Relaxed point defects in Ca2Ga2O5 (Ima2)

Each is one defect in a periodic cell, named by the atoms that it adds and removes. Nearby atoms may have rearranged, and its site needn't be the most stable one. Unless it was free, the lattice is the bulk crystal's, which may come from another functional.

Hg in place of one Ga atom (Ca20Ga19HgO50, charge +3), loosely relaxed in r2SCAN:
90
Lattice="-7.292 2.785 8.027 7.292 2.785 8.027 -7.292 8.3551 -2.6757" pbc="T T T"
O -2.052 3.126 -0.215
Hg -7.693 8.186 0.091
O -5.715 8.054 0.656
O -0.141 1.524 1.301
O -8.046 9.681 1.384
O -3.557 7.709 2.098
O -2.089 5.193 2.388
O -5.316 5.285 2.364
Ca -1.616 2.995 2.579
Ca -1.513 8.495 2.716
Ga -3.672 5.967 2.821
Ca -5.555 8.599 2.915
Ca -9.034 8.25 2.951
O -7.105 7.055 3.688
O 0.134 4.137 3.883
O -0.171 6.887 3.947
O -7.471 9.797 3.97
O -3.686 6.242 4.688
O -10.95 10.425 4.738
O 1.978 2.404 4.971
O -5.259 3.169 5.103
O -2.072 3.194 5.206
O -9.358 7.924 5.21
O -2.036 8.658 5.153
O -5.242 8.766 5.187
Ca -1.65 10.947 5.196
Ga -0.031 2.815 5.294
Ca -1.582 5.422 5.312
Ca 1.574 5.677 5.304
Ga -0.013 8.268 5.269
Ga -7.29 8.358 5.293
Ga 3.591 3.165 5.438
Ca -5.708 5.382 5.369
Ca -5.752 11.035 5.401
Ga -3.675 2.398 5.542
Ga -3.664 7.92 5.524
Ga -10.95 8.753 5.58
O -7.087 6.904 6.51
O 0.227 4.152 6.612
O -0.199 6.919 6.599
O -7.512 9.71 6.625
O -7.501 4.09 6.663
O 0.179 9.561 6.768
O 3.589 3.465 7.316
O -3.733 7.582 7.366
O -10.901 9.033 7.453
O -2.361 10.533 7.574
O -12.225 11.618 7.727
O -9.259 11.569 7.724
O -5.24 5.114 7.795
O -2.019 5.232 7.797
O 2.05 5.921 7.785
O -5.316 10.774 7.802
Ga -7.269 5.563 7.936
Ga 0.024 5.551 7.943
Ca -1.671 8.245 7.905
Ca -5.779 2.904 8.033
Ca -1.573 2.969 7.997
Ca 1.645 8.105 7.979
Ca -8.823 8.153 7.975
Ca -5.724 8.533 7.985
Ga -7.298 11.152 7.964
Ga 3.634 5.134 8.185
Ga -3.661 5.902 8.196
Ga -3.752 11.561 8.24
Ga -10.678 10.655 8.288
O -7.072 7.008 9.213
O 0.224 4.268 9.332
O -0.18 7.054 9.267
O -7.541 9.797 9.309
O -7.085 12.521 9.34
O 3.627 4.859 10.066
O -3.615 6.271 10.051
O -3.698 11.828 10.085
O -1.998 8.809 10.319
O -5.222 8.742 10.444
Ca -5.741 5.532 10.608
Ga -7.316 8.358 10.587
Ca -1.565 5.417 10.715
Ca 1.571 5.737 10.693
Ga -0.071 8.269 10.717
Ca -5.747 10.966 10.699
Ga -3.601 7.994 10.807
O -0.252 6.994 12.036
O -7.096 12.528 12.061
O -3.624 7.657 12.672
O -2.081 5.15 13.194
Ga 0.014 5.542 13.327
O -5.264 10.749 13.257
Ca -1.616 8.431 13.488

Hg in place of one Ga atom (Ca20Ga19HgO50, atomic moments summing to 0.9 μB), loosely relaxed in r2SCAN:
90
Lattice="-7.292 2.785 8.027 7.292 2.785 8.027 -7.292 8.3551 -2.6757" pbc="T T T"
O -2.103 3.239 -0.254
O -5.262 8.741 -0.283
Ga -7.358 8.351 -0.082
O -0.342 1.403 1.278
O -7.088 6.987 1.261
O -3.645 7.68 2.014
O -5.237 5.2 2.435
O -2.054 5.2 2.432
Ca -5.737 8.5 2.634
Ca 1.521 2.621 2.669
Ca -1.586 2.955 2.701
Ca -8.863 8.196 2.654
Ga -3.645 5.982 2.842
O -0.224 1.369 3.946
O -7.104 6.944 3.929
O -0.187 6.942 3.93
O -7.503 9.776 3.933
O 0.2 4.21 3.951
O -3.645 6.245 4.72
O -10.938 10.52 4.749
O -5.245 8.724 5.028
O -2.045 8.724 5.026
O 2.061 2.38 5.088
O -5.247 3.209 5.142
O -2.045 3.207 5.139
O -9.354 8.016 5.075
Ga 0.031 2.786 5.273
Ca -5.771 5.447 5.316
Ca -1.52 5.447 5.315
Ca -8.87 5.772 5.306
Ca 1.581 5.773 5.305
Ga -7.28 8.36 5.258
Ga -0.011 8.359 5.257
Ca -5.689 10.955 5.336
Ca -1.601 10.956 5.338
Ga -3.646 2.431 5.545
Ga 3.647 3.185 5.497
Ga -3.645 7.975 5.482
Ga -10.938 8.787 5.513
O -7.655 4.139 6.607
O 0.36 4.141 6.605
O -7.137 7.004 6.611
O -0.155 7.004 6.611
O -7.46 9.725 6.613
O 0.171 9.728 6.61
O -3.644 7.786 7.328
O 3.647 3.473 7.39
O -10.936 9.071 7.382
O -5.579 5.115 7.707
O -1.712 5.112 7.706
O -9.32 11.525 7.742
O 2.103 6.024 7.774
O -5.215 10.703 7.829
O -2.076 10.704 7.827
Ga -7.224 11.134 7.946
Ca -5.792 2.87 8.022
Ca -1.5 2.866 8.026
Ga -7.458 5.572 7.954
Ga 0.166 5.575 7.956
Ca -8.853 8.252 8.007
Ca 1.563 8.253 8.007
Ca -5.71 8.453 8.036
Ca -1.579 8.453 8.036
Hg -3.645 5.595 8.111
Ga 3.646 5.169 8.2
Ga -10.937 10.783 8.168
Ga -3.645 11.527 8.222
O 0.344 4.187 9.303
O -7.106 6.929 9.304
O -0.184 6.928 9.304
O -7.494 9.774 9.291
O 3.646 4.868 10.074
O -3.645 11.866 10.092
O -3.646 6.15 10.379
O -5.23 8.721 10.476
O -2.061 8.719 10.472
Ga -7.288 8.356 10.617
Ga -0.003 8.355 10.616
Ca -1.521 5.407 10.697
Ca 1.588 5.742 10.73
Ca -5.72 10.982 10.681
Ca -8.846 11.285 10.661
Ga -3.646 7.922 10.921
O 0.226 4.157 11.971
O -0.198 6.998 11.978
O -7.082 12.559 11.957
O -3.645 7.712 12.816
O -2.062 5.163 13.11
O -5.23 10.801 13.105
Ga -0.035 5.574 13.3

Hg in place of one Ga atom (Ca20Ga19HgO50, charge +2, atomic moments summing to 0.9 μB), loosely relaxed in r2SCAN:
90
Lattice="-7.292 2.785 8.027 7.292 2.785 8.027 -7.292 8.3551 -2.6757" pbc="T T T"
O -2.041 3.166 -0.245
Hg -7.29 8.345 -0.076
O -0.405 1.474 1.268
O -6.834 6.947 1.308
O -7.709 9.719 1.352
O -3.682 7.685 2.036
O -2.069 5.226 2.402
O -5.258 5.156 2.484
Ca -1.562 8.47 2.646
Ca -1.626 3.025 2.675
Ga -3.667 5.976 2.84
Ca -8.913 8.216 2.826
Ca -5.69 8.516 2.798
O 0.191 4.184 3.929
O -7.107 6.948 3.931
O -0.197 6.891 3.941
O -7.48 9.793 3.947
O -3.657 6.264 4.71
O -10.899 10.418 4.694
O 2.02 2.392 5.034
O -2.044 3.191 5.113
O -9.35 7.947 5.149
O -2.016 8.684 5.126
O -5.229 8.761 5.126
O -5.243 3.155 5.16
Ga 0.003 8.284 5.228
Ca -1.609 10.941 5.224
Ga 0.02 2.841 5.31
Ca -5.723 5.408 5.314
Ca -1.573 5.437 5.343
Ca 1.588 5.706 5.33
Ga -7.288 8.36 5.295
Ca -8.864 5.7 5.385
Ca -5.731 11.011 5.378
Ga -3.628 2.382 5.502
Ga 3.624 3.167 5.486
Ga -3.643 7.956 5.53
Ga -10.946 8.742 5.541
O 0.228 4.181 6.627
O -7.065 6.984 6.596
O -0.182 6.998 6.636
O -7.514 9.727 6.611
O 0.383 9.7 6.561
O -7.485 4.124 6.659
O 3.623 3.462 7.357
O -3.667 7.638 7.389
O -10.949 9.05 7.409
O -2.261 10.538 7.593
O -12.323 11.733 7.594
O -5.273 5.187 7.814
O -2.048 5.196 7.772
O 2.065 5.915 7.79
O -5.28 10.756 7.794
O -9.314 11.518 7.801
Ca -5.673 2.933 7.883
Ga -7.277 5.604 7.909
Ca -1.564 2.949 8.019
Ga 0.012 5.562 7.965
Ca 1.621 8.107 8.02
Ca -8.858 8.212 8.002
Ca -1.599 8.36 8.007
Ca -5.726 8.508 8.004
Ga -7.299 11.135 7.955
Ga 3.665 5.149 8.193
Ga -3.656 5.938 8.193
Ga -10.906 10.743 8.203
Ga -3.684 11.524 8.19
O 0.202 4.207 9.311
O -7.09 6.933 9.282
O -0.198 6.937 9.313
O -7.494 9.762 9.293
O -7.081 12.5 9.314
O -3.628 11.815 10.048
O 3.65 4.861 10.07
O -3.599 6.287 10.054
O -5.224 8.721 10.446
O -2.006 8.779 10.397
Ga -7.293 8.353 10.607
Ca -1.559 5.4 10.704
Ca -5.682 5.565 10.665
Ca 1.563 5.689 10.704
Ga -0.021 8.305 10.673
Ca -5.723 10.971 10.67
Ga -3.602 7.993 10.847
O -0.239 6.972 12.013
O -7.094 12.517 11.981
O -3.625 7.656 12.711
O -5.237 10.734 13.136
O -2.063 5.152 13.182
Ga -0.011 5.547 13.308

Na in place of one Ca atom (Ca19Ga20NaO50, charge -1), relaxed in r2SCAN:
90
Lattice="-7.292 2.785 8.027 7.292 2.785 8.027 -7.292 8.3551 -2.6757" pbc="T T T"
O -2.062 3.175 -0.25
Ga -7.259 8.353 -0.101
O -5.258 8.75 -0.038
O -0.226 1.454 1.31
O -7.109 6.963 1.257
O -7.525 9.703 1.29
O -3.614 7.661 2.072
O -5.232 5.189 2.41
O -2.055 5.169 2.427
Ca -5.727 8.508 2.596
Ca -1.566 2.924 2.656
Ca -8.858 8.202 2.655
Ca -1.545 8.517 2.677
Ga -3.641 5.957 2.856
O 0.212 4.174 3.92
O -7.077 6.953 3.926
O -0.205 6.904 3.96
O -7.512 9.786 3.96
O -3.649 6.249 4.732
O -10.924 10.458 4.714
O -5.228 3.183 5.021
O -2.07 3.183 5.095
O -9.36 7.966 5.11
O -5.24 8.742 5.113
O -2.052 8.743 5.106
O 2.039 2.409 5.156
Ga -0.02 2.779 5.267
Ca -1.562 5.421 5.339
Ca -8.856 5.722 5.346
Ca 1.554 5.708 5.326
Ga -7.294 8.351 5.264
Ga 0.035 8.366 5.264
Ca -5.729 10.983 5.304
Ca -1.468 10.994 5.329
Ca -5.732 5.405 5.351
Ga -3.668 2.402 5.54
Ga 3.655 3.166 5.532
Ga -3.643 7.966 5.521
Ga -10.955 8.776 5.512
O -7.543 4.163 6.595
O 0.192 4.167 6.597
O -7.091 6.975 6.605
O -0.201 6.992 6.621
O -7.5 9.705 6.631
O 0.207 9.709 6.625
O 3.675 3.452 7.409
O -3.641 7.673 7.4
O -10.944 9.049 7.398
O -5.25 5.2 7.774
O -2.061 5.185 7.774
O 2.054 5.943 7.784
O -5.238 10.745 7.785
O -2.056 10.75 7.778
O -9.354 11.53 7.767
Ga -7.243 5.53 7.945
Ga -0.008 5.569 7.94
Ga -7.287 11.139 7.939
Na -5.662 2.939 8.05
Ca -1.576 2.936 8.015
Ca -8.851 8.182 8
Ca 1.558 8.201 8.001
Ca -5.735 8.499 7.992
Ca -1.553 8.519 7.996
Ga 3.653 5.163 8.196
Ga -3.658 5.957 8.195
Ga -10.935 10.743 8.217
Ga -3.644 11.529 8.197
O 0.208 4.18 9.265
O -0.209 6.921 9.299
O -7.083 6.958 9.27
O -7.501 9.79 9.307
O 3.639 4.88 10.073
O -3.647 6.247 10.077
O -3.651 11.83 10.074
O -5.236 8.738 10.455
O -2.062 8.74 10.458
Ga -7.295 8.349 10.616
Ga -0.003 8.354 10.622
Ca -5.737 5.409 10.673
Ca -1.559 5.417 10.707
Ca 1.559 5.729 10.662
Ca -5.732 10.986 10.675
Ga -3.648 7.953 10.877
O 0.214 4.175 11.936
O -7.108 12.504 11.917
O -0.209 6.999 11.97
O -3.651 7.66 12.754
O -2.063 5.172 13.098
O -5.233 10.727 13.132
Ga 0.055 5.574 13.311

Na in place of one Ca atom (Ca19Ga20NaO50, charge +1), loosely relaxed in r2SCAN:
90
Lattice="-7.292 2.785 8.027 7.292 2.785 8.027 -7.292 8.3551 -2.6757" pbc="T T T"
O -2.078 3.156 -0.255
O -5.304 8.771 -0.147
Ga -7.309 8.493 -0.007
O -7.063 6.863 0.934
O -0.249 1.474 1.352
O -7.562 9.664 1.408
O -3.671 7.669 2.059
O -5.251 5.182 2.41
O -2.088 5.172 2.389
Ca -1.586 8.481 2.621
Ca -1.604 2.95 2.677
Ca -5.707 8.577 2.652
Ca -8.914 8.268 2.801
Ga -3.659 5.966 2.851
O -7.072 7.036 3.8
O 0.166 4.141 3.921
O -0.266 6.82 3.966
O -7.503 9.845 4.029
O -3.633 6.279 4.716
O -10.925 10.409 4.685
O -5.229 3.232 5.036
O 2.036 2.453 5.099
O -2.09 3.159 5.089
O -9.369 7.979 5.139
O -1.975 8.742 5.075
O -5.212 8.757 5.101
Ga -0.049 2.795 5.307
Ca -5.711 5.468 5.348
Ca 1.592 5.576 5.33
Ga -0.044 8.109 5.26
Ga -7.281 8.372 5.269
Ca -1.576 11.094 5.29
Ca -1.621 5.353 5.377
Ca -8.863 5.737 5.36
Ca -5.751 10.994 5.372
Ga -3.692 2.388 5.523
Ga 3.664 3.15 5.535
Ga -3.601 7.997 5.503
Ga -11.012 8.738 5.499
O 0.421 9.94 5.519
O -7.529 4.172 6.63
O 0.157 4.201 6.626
O -7.117 6.97 6.551
O -7.485 9.698 6.671
O -0.218 7.1 6.772
O 3.607 3.452 7.399
O -3.627 7.693 7.372
O -10.984 9.056 7.375
O -1.989 10.714 7.678
O -2.065 5.167 7.782
O -5.263 5.33 7.772
O 2.013 5.863 7.815
O -5.219 10.721 7.833
Ga -7.266 5.547 7.946
O -9.37 11.511 7.862
Ga -0.039 5.54 8.004
Ca -8.882 8.188 7.974
Ca -5.737 8.462 7.987
Ga -7.274 11.114 7.999
Ca -1.607 2.898 8.089
Na -5.414 3.191 8.127
Ca 1.648 8.062 8.059
Ca -1.628 8.462 8.138
Ga 3.641 5.148 8.208
Ga -3.637 5.993 8.192
Ga -10.993 10.74 8.209
Ga -3.597 11.491 8.174
O -7.117 6.954 9.251
O -7.485 9.771 9.34
O 0.182 4.17 9.369
O -0.23 6.87 9.375
O -7.069 12.481 9.443
O -3.645 11.819 10.042
O 3.647 4.845 10.073
O -3.594 6.262 10.07
O -5.246 8.653 10.479
O -2.047 8.803 10.458
Ga -7.334 8.304 10.602
Ga 0.014 8.366 10.595
Ca -5.716 5.482 10.669
Ca 1.575 5.704 10.709
Ca -5.663 10.877 10.661
Ca -1.558 5.4 10.765
Ga -3.612 7.958 10.885
O -0.215 7.051 11.997
O -6.941 12.543 11.999
O -3.606 7.634 12.744
O -5.246 10.591 13.117
O -2.011 5.17 13.211
Ga 0.074 5.671 13.314

Cu in place of one Ga atom (Ca20CuGa19O50, charge -2), relaxed in r2SCAN:
90
Lattice="-7.292 2.785 8.027 7.292 2.785 8.027 -7.292 8.3551 -2.6757" pbc="T T T"
O -2.082 3.212 -0.28
O -5.273 8.72 -0.246
Ga -7.367 8.337 -0.087
O -0.364 1.398 1.278
O -7.093 6.988 1.273
O -7.543 9.712 1.268
O -3.646 7.694 2.007
O -5.213 5.195 2.387
O -2.077 5.194 2.384
Ga -7.242 5.572 2.611
Ca -5.735 8.519 2.61
Ca -1.568 2.959 2.688
Ca -8.857 8.189 2.658
Ga -3.645 5.995 2.831
O 0.205 4.183 3.92
O -7.521 9.782 3.921
O -7.058 6.933 3.953
O -0.234 6.93 3.955
O -3.645 6.29 4.68
O -10.938 10.441 4.72
O -5.242 8.756 4.993
O -2.049 8.756 4.99
O 2.056 2.391 5.104
O -5.23 3.222 5.139
O -2.06 3.222 5.134
O -9.343 7.976 5.079
Ga 0.032 2.793 5.248
Ca -8.823 5.742 5.291
Ca 1.532 5.741 5.291
Ga -7.26 8.376 5.257
Ga -0.03 8.375 5.256
Ca -5.719 10.968 5.302
Ca -1.571 10.969 5.304
Ga -3.644 2.416 5.534
Ga 3.647 3.192 5.493
Ca -5.662 5.463 5.502
Ca -1.628 5.463 5.504
Ga -3.645 8.01 5.502
Ga -10.937 8.736 5.51
O -7.578 4.151 6.597
O 0.288 4.153 6.596
O -7.11 7.023 6.62
O -0.183 7.025 6.622
O -7.493 9.748 6.59
O 0.202 9.751 6.587
O -3.645 7.74 7.303
O 3.647 3.46 7.4
O -10.938 9.05 7.378
O 2.082 5.996 7.752
O -5.215 10.664 7.826
O -2.077 10.661 7.823
O -9.311 11.506 7.779
O -5.472 5.21 7.907
O -1.821 5.206 7.905
Ga -7.216 11.122 7.941
Ca -5.729 2.973 8.007
Ca -1.563 2.97 8.009
Cu -3.646 5.525 8.017
Ga -7.382 5.563 7.959
Ga 0.089 5.563 7.959
Ca -8.827 8.238 7.987
Ca 1.536 8.237 7.985
Ca -5.633 8.355 8.097
Ca -1.658 8.353 8.098
Ga 3.647 5.173 8.18
Ga -10.938 10.771 8.158
Ga -3.645 11.501 8.193
O 0.363 4.181 9.303
O -7.169 6.957 9.302
O -0.122 6.953 9.305
O -7.489 9.776 9.303
O -7.04 12.501 9.293
O 3.646 4.855 10.062
O -3.645 11.856 10.068
O -3.645 6.208 10.343
Ca -5.706 5.42 10.531
Ca -1.586 5.422 10.533
O -5.238 8.733 10.527
O -2.052 8.733 10.524
Ga -7.34 8.357 10.638
Ca -8.848 11.302 10.636
Ca 1.571 5.745 10.715
Ca -5.726 10.974 10.684
Ga -3.645 7.914 10.956
O -0.201 6.972 11.95
O -7.062 12.564 11.945
O -3.646 7.739 12.869
O -2.055 5.175 13.128
O -5.241 10.762 13.109
Ga -0.031 5.579 13.274

Cu in place of one Ga atom (Ca20CuGa19O50, atomic moments summing to 1.9 μB), relaxed in r2SCAN:
90
Lattice="-7.292 2.785 8.027 7.292 2.785 8.027 -7.292 8.3551 -2.6757" pbc="T T T"
O -2.062 3.178 -0.245
O -5.237 8.75 -0.244
Cu -7.3 8.354 -0.077
O -0.221 1.439 1.277
O -7.078 6.975 1.279
O -3.653 7.666 2.052
O -5.244 5.177 2.44
O -2.06 5.177 2.434
Ca -8.846 8.203 2.634
Ca -5.751 8.504 2.635
Ca -1.565 2.927 2.666
Ca -1.569 8.508 2.667
Ga -3.652 5.958 2.855
O 0.201 4.202 3.949
O -7.088 6.939 3.941
O -0.218 6.934 3.945
O -7.507 9.774 3.943
O -0.225 1.377 3.957
O -3.65 6.252 4.73
O -10.953 10.459 4.735
O 2.048 2.397 5.116
O -5.244 3.172 5.103
O -2.062 3.175 5.119
O -9.351 7.968 5.103
O -5.244 8.742 5.114
O -2.061 8.747 5.107
Ga -0.001 2.794 5.285
Ca -5.736 5.414 5.338
Ca -1.567 5.416 5.342
Ca -8.861 5.725 5.341
Ca 1.556 5.721 5.342
Ga -0.013 8.344 5.27
Ga -7.297 8.357 5.267
Ca -5.734 10.985 5.338
Ca -1.558 10.993 5.376
Ga -3.655 2.393 5.536
Ga 3.644 3.175 5.531
Ga -3.651 7.961 5.528
Ga -10.943 8.747 5.524
O -7.512 4.147 6.633
O 0.206 4.157 6.628
O -7.089 6.988 6.615
O -0.218 6.983 6.623
O -7.506 9.725 6.619
O 0.205 9.704 6.624
O 3.647 3.469 7.407
O -3.645 7.672 7.406
O -10.941 9.038 7.403
O -5.244 5.18 7.783
O -2.062 5.177 7.791
O 2.048 5.96 7.786
O -2.069 10.746 7.786
O -5.238 10.75 7.787
O -9.357 11.529 7.783
Ga -7.292 5.578 7.941
Ca -1.568 2.936 8.011
Ga -0.006 5.57 7.956
Ca -8.854 8.201 8.014
Ca 1.553 8.212 8.016
Ca -5.732 8.508 8.012
Ca -1.551 8.518 8.016
Ga -7.299 11.139 7.951
Ca -5.749 2.933 8.052
Ga 3.641 5.179 8.2
Ga -3.653 5.964 8.207
Ga -10.939 10.738 8.208
Ga -3.658 11.547 8.212
O 0.204 4.198 9.302
O -7.086 6.944 9.291
O -0.215 6.934 9.305
O -7.509 9.773 9.297
O -7.089 12.504 9.304
O 3.637 4.889 10.078
O -3.662 6.249 10.083
O -3.652 11.827 10.084
O -5.243 8.746 10.463
O -2.06 8.739 10.457
Ga -0.012 8.344 10.638
Ga -7.297 8.353 10.624
Ca -5.757 5.404 10.69
Ca -1.573 5.416 10.696
Ca 1.55 5.722 10.694
Ca -5.738 10.987 10.696
Ga -3.653 7.958 10.879
O -0.219 6.984 11.985
O -7.087 12.554 11.983
O -3.651 7.669 12.756
O -2.062 5.177 13.125
O -5.243 10.747 13.141
Ga -0.006 5.566 13.311

Cu in place of one Ga atom (Ca20CuGa19O50, charge +2), loosely relaxed in r2SCAN:
90
Lattice="-7.292 2.785 8.027 7.292 2.785 8.027 -7.292 8.3551 -2.6757" pbc="T T T"
O -2.03 3.142 -0.216
O -5.255 8.746 -0.245
Cu -7.293 8.355 -0.076
O -7.057 7.04 1.245
O -0.216 1.407 1.337
O -7.517 9.658 1.26
O -3.645 7.67 2.045
O -5.263 5.203 2.418
O -2.054 5.188 2.418
Ca -1.579 2.953 2.656
Ca -8.867 8.191 2.667
Ca -5.716 8.508 2.664
Ca -1.567 8.499 2.667
Ga -3.652 5.961 2.841
O 0.205 4.173 3.921
O -7.084 6.94 3.899
O -0.209 6.915 3.94
O -7.506 9.777 3.898
O -3.648 6.258 4.712
O -10.931 10.455 4.72
O 2.038 2.402 5.091
O -5.239 3.161 5.108
O -2.033 3.153 5.088
O -9.337 7.959 5.11
O -5.248 8.744 5.101
O -2.043 8.741 5.133
Ga 0.021 2.82 5.283
Ca -5.714 5.405 5.329
Ca -1.576 5.421 5.334
Ca 1.58 5.733 5.334
Ga -0.016 8.331 5.257
Ga -7.288 8.357 5.255
Ca -5.718 10.996 5.341
Ca -1.568 10.993 5.34
Ca -8.865 5.706 5.356
Ga -3.639 2.391 5.524
Ga 3.643 3.174 5.518
Ga -3.651 7.959 5.52
Ga -10.929 8.752 5.52
O 0.215 4.178 6.613
O -7.08 6.987 6.59
O -0.201 7.011 6.624
O -7.503 9.745 6.585
O -7.494 4.131 6.665
O 0.209 9.762 6.657
O 3.645 3.468 7.392
O -3.651 7.666 7.393
O -10.936 9.039 7.398
O -5.249 5.174 7.807
O -2.046 5.195 7.77
O 2.051 5.953 7.787
O -5.214 10.749 7.774
O -2.035 10.747 7.791
O -9.367 11.538 7.77
Ga -7.27 5.579 7.924
Ga -7.294 11.142 7.944
Ca -5.723 2.924 8.01
Ca -1.572 2.953 8.007
Ga 0.001 5.579 7.956
Ca -8.858 8.189 7.996
Ca 1.575 8.189 8.005
Ca -5.718 8.509 8.003
Ca -1.569 8.481 8.006
Ga 3.643 5.17 8.198
Ga -3.645 5.963 8.199
Ga -10.933 10.722 8.211
Ga -3.647 11.563 8.22
O 0.207 4.209 9.304
O -7.082 6.924 9.276
O -0.213 6.956 9.297
O -7.503 9.758 9.267
O -7.085 12.489 9.313
O 3.644 4.887 10.076
O -3.643 6.254 10.071
O -3.647 11.82 10.082
O -2.037 8.735 10.434
O -5.242 8.736 10.458
Ga -0.025 8.316 10.647
Ga -7.293 8.353 10.608
Ca -5.722 5.435 10.679
Ca -1.572 5.42 10.705
Ca 1.562 5.724 10.695
Ca -5.727 10.982 10.7
Ga -3.64 7.96 10.867
O -0.212 6.977 12.002
O -7.084 12.544 12.006
O -3.642 7.665 12.74
O -2.051 5.174 13.144
O -5.254 10.776 13.168
Ga -0.003 5.557 13.316

Cu in place of one Ga atom (Ca20CuGa19O50, charge -4), relaxed in r2SCAN:
90
Lattice="-7.292 2.785 8.027 7.292 2.785 8.027 -7.292 8.3551 -2.6757" pbc="T T T"
O -2.08 3.232 -0.309
Cu -6.975 8.371 -0.033
O -0.228 1.548 1.254
O -7.063 6.898 1.346
O -3.647 7.667 2.03
O -2.034 5.148 2.436
O -5.226 5.143 2.455
Ca -8.809 8.222 2.509
Ca -5.759 8.491 2.643
Ca 1.521 2.595 2.662
Ca -1.549 2.878 2.693
Ca -1.568 8.524 2.687
Ga -3.633 5.94 2.846
O -0.23 6.945 3.938
O -0.219 1.464 3.998
O 0.234 4.25 3.966
O -7.046 6.928 3.981
O -7.499 9.778 3.966
O -3.635 6.27 4.731
O -10.961 10.456 4.734
O -9.335 7.971 5.042
O 2.069 2.38 5.138
O -5.258 3.202 5.08
O -2.043 8.779 5.055
O -2.064 3.213 5.157
O -5.246 8.753 5.15
Ga 0.017 2.801 5.287
Ca -5.725 5.434 5.347
Ca -1.561 5.429 5.339
Ca -8.865 5.738 5.318
Ga 0.012 8.344 5.262
Ga -7.315 8.359 5.263
Ca -5.723 10.984 5.336
Ca 1.562 5.716 5.352
Ga -3.669 2.429 5.536
Ga 3.672 3.155 5.549
Ga -3.622 8 5.531
Ga -10.936 8.72 5.501
Ca -1.52 11.009 5.564
O 0.233 4.144 6.634
O -7.542 4.162 6.611
O -0.238 6.943 6.603
O -7.09 7.007 6.618
O 0.258 9.623 6.596
O -7.536 9.71 6.626
O 3.673 3.466 7.432
O -3.603 7.682 7.413
O -10.92 9.023 7.393
O -12.226 11.715 7.549
O -5.234 5.215 7.693
O -2.291 10.643 7.707
O -2.045 5.148 7.797
O 2.038 5.987 7.762
O -5.332 10.75 7.801
O -9.254 11.537 7.763
Ga -7.313 5.6 7.934
Ca -1.566 2.922 7.996
Ga -0.001 5.572 7.953
Ca -8.842 8.214 8.033
Ca 1.555 8.244 8.044
Ca -5.711 8.498 7.989
Ca -1.492 8.602 8.025
Ga -7.3 11.146 7.951
Ca -5.75 2.968 8.088
Ga 3.641 5.211 8.186
Ga -3.64 5.955 8.193
Ga -10.852 10.759 8.168
Ga -3.74 11.543 8.195
O 0.255 4.195 9.281
O -0.222 6.899 9.318
O -7.052 7.005 9.271
O -7.55 9.8 9.317
O 3.62 4.914 10.08
O -3.664 6.272 10.073
O -3.662 11.852 10.079
O -5.246 8.782 10.428
O -2.056 8.754 10.486
Ga -7.288 8.364 10.622
Ca -1.58 5.43 10.681
Ca 1.541 5.725 10.697
Ga -0.001 8.337 10.652
Ca -5.74 11.005 10.686
Ga -3.662 7.984 10.874
O 0.228 4.172 11.967
O -0.241 6.987 11.982
O -7.046 12.558 11.954
O -3.655 7.664 12.766
O -2.051 5.166 13.057
O -5.218 10.701 13.068
Ga -0.019 5.575 13.319

Cu in place of one Ga atom (Ca20CuGa19O50, charge -1, atomic moments summing to 1 μB), relaxed in r2SCAN:
90
Lattice="-7.292 2.785 8.027 7.292 2.785 8.027 -7.292 8.3551 -2.6757" pbc="T T T"
O -2.069 3.18 -0.254
Cu -7.292 8.355 -0.065
O -0.211 1.451 1.274
O -7.083 6.97 1.291
O -3.623 7.657 2.038
O -5.229 5.182 2.434
O -2.051 5.151 2.446
Ca -8.839 8.215 2.609
Ca -5.741 8.492 2.609
Ca -1.556 2.895 2.671
Ca -1.552 8.515 2.673
Ga -3.634 5.955 2.85
O 0.216 4.207 3.949
O -7.066 6.942 3.947
O -0.204 6.932 3.946
O -7.496 9.774 3.948
O -0.211 1.389 3.965
O -3.641 6.251 4.724
O -10.943 10.45 4.727
O 2.06 2.387 5.127
O -5.234 3.19 5.089
O -2.062 3.175 5.125
O -9.348 7.958 5.073
O -5.235 8.739 5.127
O -2.057 8.738 5.068
Ga 0.01 2.786 5.275
Ca -5.731 5.422 5.342
Ca -1.557 5.412 5.334
Ca -8.855 5.721 5.335
Ca 1.558 5.722 5.342
Ga -0.001 8.35 5.274
Ga -7.298 8.352 5.262
Ca -5.734 10.978 5.33
Ca -1.564 10.986 5.436
Ga -3.658 2.394 5.532
Ga 3.653 3.174 5.529
Ga -3.637 7.962 5.527
Ga -10.93 8.74 5.521
O -7.522 4.149 6.625
O 0.213 4.15 6.622
O -7.096 6.981 6.613
O -0.225 6.968 6.614
O -7.516 9.702 6.617
O 0.208 9.684 6.627
O 3.644 3.475 7.4
O -3.635 7.656 7.397
O -10.907 9.022 7.4
O -5.237 5.187 7.75
O -2.278 10.645 7.666
O -12.308 11.629 7.671
O -2.055 5.164 7.795
O 2.054 5.982 7.767
O -5.326 10.756 7.806
O -9.259 11.52 7.784
Ga -7.295 5.567 7.945
Ca -1.554 2.93 8.005
Ga 0.002 5.575 7.952
Ca -8.836 8.189 8.022
Ca 1.556 8.241 8.02
Ca -5.727 8.499 7.999
Ca -1.549 8.555 8.014
Ga -7.293 11.139 7.953
Ca -5.731 2.938 8.112
Ga 3.635 5.184 8.199
Ga -3.646 5.954 8.203
Ga -10.852 10.744 8.186
Ga -3.728 11.534 8.189
O 0.236 4.208 9.286
O -0.208 6.933 9.306
O -7.074 6.951 9.283
O -7.523 9.768 9.31
O 3.616 4.899 10.076
O -3.65 6.261 10.074
O -3.661 11.834 10.068
O -5.234 8.754 10.45
O -2.057 8.748 10.474
Ga -7.287 8.347 10.623
Ga -0.005 8.356 10.631
Ca -5.743 5.364 10.683
Ca -1.562 5.419 10.691
Ca 1.545 5.737 10.695
Ca -5.739 10.988 10.695
Ga -3.651 7.962 10.874
O 0.218 4.166 11.982
O -0.214 6.994 11.981
O -7.067 12.552 11.978
O -3.652 7.668 12.752
O -2.061 5.177 13.101
O -5.226 10.738 13.13
Ga 0.004 5.571 13.32
